Relaxed surfaces of InGa2Te3 (C2/m)

Miller indices refer to the conventional cell with roughly a = 17.1 Å, b = 4.1 Å, c = 10.4 Å, beta = 103.4°. A slab's termination, or an adsorbate's site, needn't be the most stable one. Unless it was free, the lattice is the bulk crystal's, which may come from another functional.

A (20-1) slab (8 Ga, 4 In and 12 Te atoms), relaxed in LDA:
24
Lattice="4.1177 0 0 2.0589 11.9009 0 0 0 27.3797" pbc="T T F"
Te 4.118 9.727 7.184
Te 4.118 1.769 8.114
Te 2.059 6.138 8.141
Ga 2.059 8.741 8.539
In 2.059 0.033 8.914
Ga 4.118 5.588 9.75
Ga 4.118 3.243 10.32
In 2.059 8.827 11.103
Ga 2.059 0.068 11.482
Te 2.059 2.663 11.926
Te 4.118 7.108 11.934
Te 2.059 11.004 12.847
Te 2.059 5.315 14.532
Te 4.118 9.212 15.445
Te 4.118 1.755 15.454
Ga 4.118 4.351 15.898
In 2.059 7.493 16.277
Ga 2.059 1.176 17.06
Ga 4.118 10.732 17.63
In 4.118 4.386 18.466
Ga 2.059 7.578 18.841
Te 2.059 10.182 19.238
Te 2.059 2.65 19.266
Te 4.118 6.593 20.196
